Relaxed structures: ZnS0.5Te0.5/Al0.75Ga0.25P on GaAs0.71P0.29(110)

Each layer is strained to the substrate's lattice, and an alloy is one quasirandom cell.

Bulk Al0.75Ga0.25P, strained in its (110) plane (12 Al, 4 Ga and 16 P atoms), relaxed in r2SCAN+rVV10:
32
Lattice="7.9026 0 0 0 11.176 0 0 0 7.6212" pbc="T T T"
P 1.977 4.205 0.953
P 5.926 4.206 0.952
Al 0.002 5.574 0.953
Al 3.95 5.574 0.953
P 1.976 9.789 0.954
P 5.927 9.79 0.952
Al 0.001 11.162 0.951
Al 3.951 11.159 0.951
P 0.001 1.411 2.859
P 3.95 1.409 2.856
Al 1.976 2.783 2.859
Al 5.927 2.783 2.859
P 0 6.999 2.857
P 3.952 6.998 2.856
Al 1.978 8.364 2.86
Al 5.926 8.368 2.861
P 1.976 4.204 4.763
P 5.927 4.204 4.764
Ga 0.002 5.577 4.765
Ga 3.95 5.577 4.764
P 1.974 9.79 4.76
P 5.928 9.793 4.763
Al 0 11.165 4.765
Ga 3.949 11.162 4.765
P 0 1.413 6.668
P 3.951 1.411 6.67
Al 1.976 2.783 6.668
Al 5.927 2.783 6.667
P 3.953 6.997 6.671
P 7.901 6.998 6.67
Ga 1.977 8.367 6.664
Al 5.926 8.37 6.665

A superlattice of the two layers (24 Al, 8 Ga, 32 P, 16 S, 16 Te and 32 Zn atoms), relaxed in r2SCAN:
128
Lattice="7.9026 0 0 0 11.176 0 0 0 31.763" pbc="T T T"
Zn 3.777 0.05 0.832
Zn 0.01 5.489 0.811
Zn 3.945 5.456 0.793
S 5.95 4.108 0.91
S 1.941 9.773 0.922
Zn 0.155 0.178 0.996
S 1.955 4.102 0.957
Te 5.946 9.793 1.04
Zn 6.079 2.785 2.862
Zn 1.97 8.521 2.874
S 0.061 1.444 3.025
Te 3.883 6.797 3.012
Te 3.908 1.405 3.069
Zn 1.843 2.942 3.084
Te 0.061 6.798 3.088
Zn 5.918 8.319 3.149
Zn 0.023 0.339 5.133
Zn 3.754 5.359 5.146
S 1.897 4.004 5.225
Te 5.967 4.026 5.171
Te 1.929 9.785 5.17
Te 5.979 9.818 5.234
Zn 3.934 0.182 5.381
Zn 0.158 5.538 5.37
Zn 6.119 8.183 7.242
S 0.049 1.409 7.269
S 3.899 1.447 7.317
Zn 1.951 2.763 7.255
S 0.076 6.82 7.311
Te 3.912 6.837 7.252
Zn 5.946 2.613 7.361
Zn 1.82 8.369 7.372
Zn 3.783 11.169 9.137
S 1.928 4.033 9.248
S 5.989 4.037 9.21
Zn 0.016 5.384 9.164
S 1.908 9.816 9.206
Zn 0.136 0.16 9.278
Zn 3.957 5.212 9.262
Te 5.963 9.784 9.27
Zn 1.97 8.531 11.136
Zn 6.096 2.775 11.153
S 0.069 1.439 11.281
Te 3.915 1.407 11.338
Te 3.888 6.8 11.312
Zn 1.841 2.94 11.362
Te 0.056 6.811 11.36
Zn 5.919 8.348 11.409
Zn 0.011 0.329 13.377
Zn 3.766 5.336 13.443
Te 1.921 9.784 13.424
S 1.892 3.993 13.508
Te 5.973 3.997 13.462
Te 5.984 9.813 13.516
Zn 3.937 0.16 13.643
Zn 0.143 5.536 13.655
Te 3.943 6.93 15.478
S 0.024 1.375 15.552
S 3.926 1.399 15.622
Zn 1.956 2.808 15.592
S 0.034 6.884 15.597
Zn 5.941 2.7 15.731
Zn 1.825 8.437 15.677
Zn 6.108 8.397 15.692
Al 0.007 0.031 17.475
P 1.957 4.199 17.474
P 5.952 4.201 17.515
Al 0.008 5.559 17.51
P 1.957 9.866 17.494
P 5.948 9.865 17.487
Al 3.946 11.172 17.476
Al 3.951 5.465 17.624
P 0 1.451 19.378
P 3.954 1.452 19.36
Al 1.968 2.811 19.383
Al 5.938 2.816 19.414
P 3.954 7.047 19.388
P -0.001 7.052 19.354
Al 1.975 8.42 19.377
Al 5.93 8.43 19.376
Al 0.001 0.019 21.281
Ga 3.95 0.026 21.273
P 1.978 4.247 21.281
P 5.926 4.251 21.305
Ga 0.002 5.621 21.27
Ga 3.95 5.629 21.3
P 1.976 9.826 21.291
P 5.927 9.83 21.291
P 0.001 1.454 23.183
P 3.95 1.456 23.178
Al 1.975 2.827 23.187
Al 5.928 2.825 23.2
P 0 7.037 23.18
P 3.952 7.039 23.203
Ga 1.977 8.41 23.195
Al 5.926 8.409 23.187
Al 0 0.033 25.093
Al 3.951 0.028 25.079
P 1.975 4.239 25.101
P 5.927 4.243 25.108
Al 0.002 5.613 25.083
Al 3.949 5.609 25.094
P 1.974 9.837 25.103
P 5.928 9.839 25.082
P 3.952 1.444 26.985
P 7.902 1.441 27.014
Al 1.975 2.81 27.007
Al 5.928 2.819 27.015
P 3.953 7.049 26.977
P 7.901 7.048 26.974
Al 1.976 8.411 27.003
Al 5.926 8.421 26.982
Al 0.002 0.034 28.94
Ga 3.949 0.039 28.908
P 5.925 4.25 28.918
P 1.977 4.25 28.899
Ga 0.01 5.613 28.868
Ga 3.941 5.62 28.87
P 1.975 9.835 28.921
P 5.928 9.833 28.894
Al 5.931 8.276 30.679
P 0.021 1.479 30.825
P 3.932 1.486 30.783
Al 1.969 2.814 30.784
Al 5.935 2.78 30.787
P 0.011 6.982 30.787
P 3.94 6.983 30.793
Ga 1.969 8.333 30.752
